Relaxed structures: monolayer PtSe2 on Os(10-10)

The learned potential PET-MAD placed the sheet on the contact. DFT then relaxed the sheet and the contact's outer planes.

The sheet on a slab of the contact (Os96Pt12Se24), relaxed in r2SCAN+rVV10:
132
Lattice="-5.5267 -9.5725 0 11.0533 -6.3816 0 0 0 26.7791" pbc="T T F"
Os 5.066 -12.497 7.028
Os 1.382 -10.37 7.028
Os 6.448 -10.104 7.028
Os -2.303 -8.243 7.028
Os 2.763 -7.977 7.028
Os 7.829 -7.711 7.028
Os -0.921 -5.85 7.028
Os 4.145 -5.584 7.028
Os 9.211 -5.318 7.028
Os 0.461 -3.457 7.028
Os 5.527 -3.191 7.028
Os 1.842 -1.064 7.028
Os 2.533 -12.63 7.699
Os -1.151 -10.503 7.699
Os 3.915 -10.237 7.699
Os -4.836 -8.376 7.699
Os 0.23 -8.11 7.699
Os 5.296 -7.844 7.699
Os -3.454 -5.983 7.699
Os 1.612 -5.717 7.699
Os 6.678 -5.451 7.699
Os -2.072 -3.59 7.699
Os 2.994 -3.324 7.699
Os -0.691 -1.197 7.699
Os 4.375 -13.694 9.268
Os 0.691 -11.567 9.268
Os 5.757 -11.301 9.268
Os -2.994 -9.44 9.268
Os 2.072 -9.174 9.268
Os 7.139 -8.908 9.268
Os -1.612 -7.046 9.268
Os 3.454 -6.78 9.268
Os 8.52 -6.515 9.268
Os -0.23 -4.653 9.268
Os 4.836 -4.387 9.268
Os 1.151 -2.26 9.268
Os 3.224 -11.434 10.055
Os -0.461 -9.307 10.055
Os 4.606 -9.041 10.055
Os -4.145 -7.179 10.055
Os 0.921 -6.913 10.055
Os 5.987 -6.648 10.055
Os -2.763 -4.786 10.055
Os 2.303 -4.52 10.055
Os 7.369 -4.254 10.055
Os -1.382 -2.393 10.055
Os 3.684 -2.127 10.055
Os 0 0 10.055
Os 5.066 -12.497 11.68
Os 1.382 -10.37 11.68
Os 6.448 -10.104 11.68
Os -2.303 -8.243 11.68
Os 2.763 -7.977 11.68
Os 7.829 -7.711 11.68
Os -0.921 -5.85 11.68
Os 4.145 -5.584 11.68
Os 9.211 -5.318 11.68
Os 0.461 -3.457 11.68
Os 5.527 -3.191 11.68
Os 1.842 -1.064 11.68
Os 2.533 -12.63 12.442
Os -1.151 -10.503 12.442
Os 3.915 -10.237 12.442
Os -4.836 -8.376 12.442
Os 0.23 -8.11 12.442
Os 5.296 -7.844 12.442
Os -3.454 -5.983 12.442
Os 1.612 -5.717 12.442
Os 6.678 -5.451 12.442
Os -2.072 -3.59 12.442
Os 2.994 -3.324 12.442
Os -0.691 -1.197 12.442
Os 4.383 -13.693 14.018
Os 0.682 -11.579 14.017
Os -2.993 -9.437 13.977
Os 2.078 -9.177 13.962
Os 7.141 -8.915 14.018
Os -1.625 -7.039 13.984
Os 3.46 -6.767 14.018
Os 8.527 -6.519 13.979
Os -0.232 -4.655 13.977
Os 4.819 -4.378 14.043
Os 1.163 -2.267 13.976
Os 5.753 -11.299 14.052
Os -1.881 -11.657 14.724
Os -0.443 -9.287 14.688
Os -4.115 -7.225 14.726
Os 0.913 -6.938 14.687
Os -2.709 -4.789 14.726
Os 2.246 -4.508 14.724
Os -1.36 -2.369 14.703
Os -0.01 -0.031 14.703
Os 3.191 -11.398 14.81
Os 4.559 -9.03 14.81
Os 6.022 -6.646 14.778
Os 7.385 -4.285 14.777
Se 5.151 -10.949 16.512
Se 5.488 -4.762 16.591
Se 1.521 -11 16.714
Se 3.384 -7.78 16.716
Se 3.336 -14.186 16.83
Se -0.169 -7.877 16.779
Se 7.047 -7.756 16.834
Se -0.184 -1.487 16.816
Se -2.035 -11.102 17.044
Se 1.691 -4.65 17.045
Se -3.958 -7.734 17.074
Se -2.187 -4.668 17.074
Pt 3.388 -12.084 18.129
Pt 5.255 -8.852 18.134
Pt -2.07 -8.897 18.248
Pt 1.609 -8.903 18.154
Pt -0.236 -5.721 18.249
Pt 5.26 -15.285 18.256
Pt -0.183 -12.124 18.275
Pt 8.961 -8.875 18.255
Pt 3.502 -5.741 18.276
Pt 1.641 -2.54 18.32
Pt 7.173 -5.733 18.353
Pt 7.117 -12.084 18.452
Se 3.461 -9.973 19.447
Se 1.659 -13.139 19.573
Se 5.172 -13.131 19.571
Se -3.977 -9.968 19.62
Se -0.179 -9.886 19.578
Se 7.053 -9.876 19.573
Se 1.567 -6.864 19.578
Se 5.303 -6.825 19.576
Se 9.032 -6.807 19.616
Se 3.545 -3.639 19.604
Se -0.263 -3.534 19.62
Se -1.918 -6.868 19.654

The sheet on a slab of the contact (Os120Pt12Se24), relaxed in r2SCAN+rVV10:
156
Lattice="-5.5267 -9.5725 0 11.0533 -6.3816 0 0 0 29.1576" pbc="T T F"
Os 4.375 -13.694 7.029
Os 0.691 -11.567 7.029
Os 5.757 -11.301 7.029
Os -2.994 -9.44 7.029
Os 2.072 -9.174 7.029
Os 7.139 -8.908 7.029
Os -1.612 -7.046 7.029
Os 3.454 -6.78 7.029
Os 8.52 -6.515 7.029
Os -0.23 -4.653 7.029
Os 4.836 -4.387 7.029
Os 1.151 -2.26 7.029
Os 3.224 -11.434 7.709
Os -0.461 -9.307 7.709
Os 4.606 -9.041 7.709
Os -4.145 -7.179 7.709
Os 0.921 -6.913 7.709
Os 5.987 -6.648 7.709
Os -2.763 -4.786 7.709
Os 2.303 -4.52 7.709
Os 7.369 -4.254 7.709
Os -1.382 -2.393 7.709
Os 3.684 -2.127 7.709
Os 0 0 7.709
Os 5.066 -12.497 9.285
Os 1.382 -10.37 9.285
Os 6.448 -10.104 9.285
Os -2.303 -8.243 9.285
Os 2.763 -7.977 9.285
Os 7.829 -7.711 9.285
Os -0.921 -5.85 9.285
Os 4.145 -5.584 9.285
Os 9.211 -5.318 9.285
Os 0.461 -3.457 9.285
Os 5.527 -3.191 9.285
Os 1.842 -1.064 9.285
Os 2.533 -12.63 10.064
Os -1.151 -10.503 10.064
Os 3.915 -10.237 10.064
Os -4.836 -8.376 10.064
Os 0.23 -8.11 10.064
Os 5.296 -7.844 10.064
Os -3.454 -5.983 10.064
Os 1.612 -5.717 10.064
Os 6.678 -5.451 10.064
Os -2.072 -3.59 10.064
Os 2.994 -3.324 10.064
Os -0.691 -1.197 10.064
Os 4.375 -13.694 11.655
Os 0.691 -11.567 11.655
Os 5.757 -11.301 11.655
Os -2.994 -9.44 11.655
Os 2.072 -9.174 11.655
Os 7.139 -8.908 11.655
Os -1.612 -7.046 11.655
Os 3.454 -6.78 11.655
Os 8.52 -6.515 11.655
Os -0.23 -4.653 11.655
Os 4.836 -4.387 11.655
Os 1.151 -2.26 11.655
Os 3.224 -11.434 12.441
Os -0.461 -9.307 12.441
Os 4.606 -9.041 12.441
Os -4.145 -7.179 12.441
Os 0.921 -6.913 12.441
Os 5.987 -6.648 12.441
Os -2.763 -4.786 12.441
Os 2.303 -4.52 12.441
Os 7.369 -4.254 12.441
Os -1.382 -2.393 12.441
Os 3.684 -2.127 12.441
Os 0 0 12.441
Os 5.066 -12.497 14.044
Os 1.382 -10.37 14.044
Os 6.448 -10.104 14.044
Os -2.303 -8.243 14.044
Os 2.763 -7.977 14.044
Os 7.829 -7.711 14.044
Os -0.921 -5.85 14.044
Os 4.145 -5.584 14.044
Os 9.211 -5.318 14.044
Os 0.461 -3.457 14.044
Os 5.527 -3.191 14.044
Os 1.842 -1.064 14.044
Os 2.533 -12.63 14.807
Os -1.151 -10.503 14.807
Os 3.915 -10.237 14.807
Os -4.836 -8.376 14.807
Os 0.23 -8.11 14.807
Os 5.296 -7.844 14.807
Os -3.454 -5.983 14.807
Os 1.612 -5.717 14.807
Os 6.678 -5.451 14.807
Os -2.072 -3.59 14.807
Os 2.994 -3.324 14.807
Os -0.691 -1.197 14.807
Os 4.375 -13.691 16.343
Os 7.136 -8.909 16.343
Os -1.607 -7.049 16.33
Os 8.529 -6.52 16.343
Os 4.847 -4.394 16.342
Os 0.702 -11.566 16.374
Os 5.743 -11.293 16.35
Os -3.003 -9.449 16.384
Os 2.072 -9.173 16.419
Os 3.459 -6.792 16.374
Os -0.227 -4.64 16.384
Os 1.131 -2.249 16.407
Os 5.486 -15.911 17.092
Os 3.251 -11.479 17.095
Os 4.658 -9.042 17.095
Os 9.614 -8.761 17.092
Os -4.126 -7.163 17.058
Os 6.001 -6.622 17.077
Os -2.768 -4.811 17.058
Os 2.347 -4.525 17.143
Os 7.354 -4.28 17.077
Os 3.709 -2.163 17.143
Os -0.491 -9.271 17.169
Os 0.875 -6.905 17.169
Se 1.459 -8.819 18.873
Se 1.791 -2.63 18.944
Se 7.17 -12.115 19.139
Se -2.189 -8.863 19.056
Se -0.322 -5.638 19.057
Se -0.373 -12.061 19.214
Se 7.182 -5.741 19.171
Se 3.352 -5.609 19.216
Se 5.317 -15.349 19.411
Se 3.397 -11.98 19.437
Se 5.167 -8.916 19.438
Se 9.044 -8.893 19.412
Pt -0.307 -9.954 20.487
Pt -2.096 -6.764 20.503
Pt 1.561 -6.718 20.491
Pt 1.555 -13.15 20.608
Pt 5.282 -13.145 20.617
Pt -3.881 -9.988 20.641
Pt 7.119 -9.966 20.619
Pt 5.259 -6.735 20.608
Pt -0.197 -3.606 20.642
Pt 8.994 -6.786 20.691
Pt 3.472 -3.597 20.735
Pt 3.422 -9.951 20.826
Se -0.242 -7.835 21.789
Se -2.037 -10.993 21.94
Se 1.472 -10.998 21.94
Se -3.868 -7.745 21.941
Se 3.355 -7.739 21.942
Se -2.123 -4.736 21.936
Se 1.596 -4.698 21.943
Se 3.363 -14.203 21.978
Se 5.433 -11.113 22.019
Se 7.074 -7.774 21.979
Se 5.337 -4.675 21.984
Se -0.151 -1.504 21.973
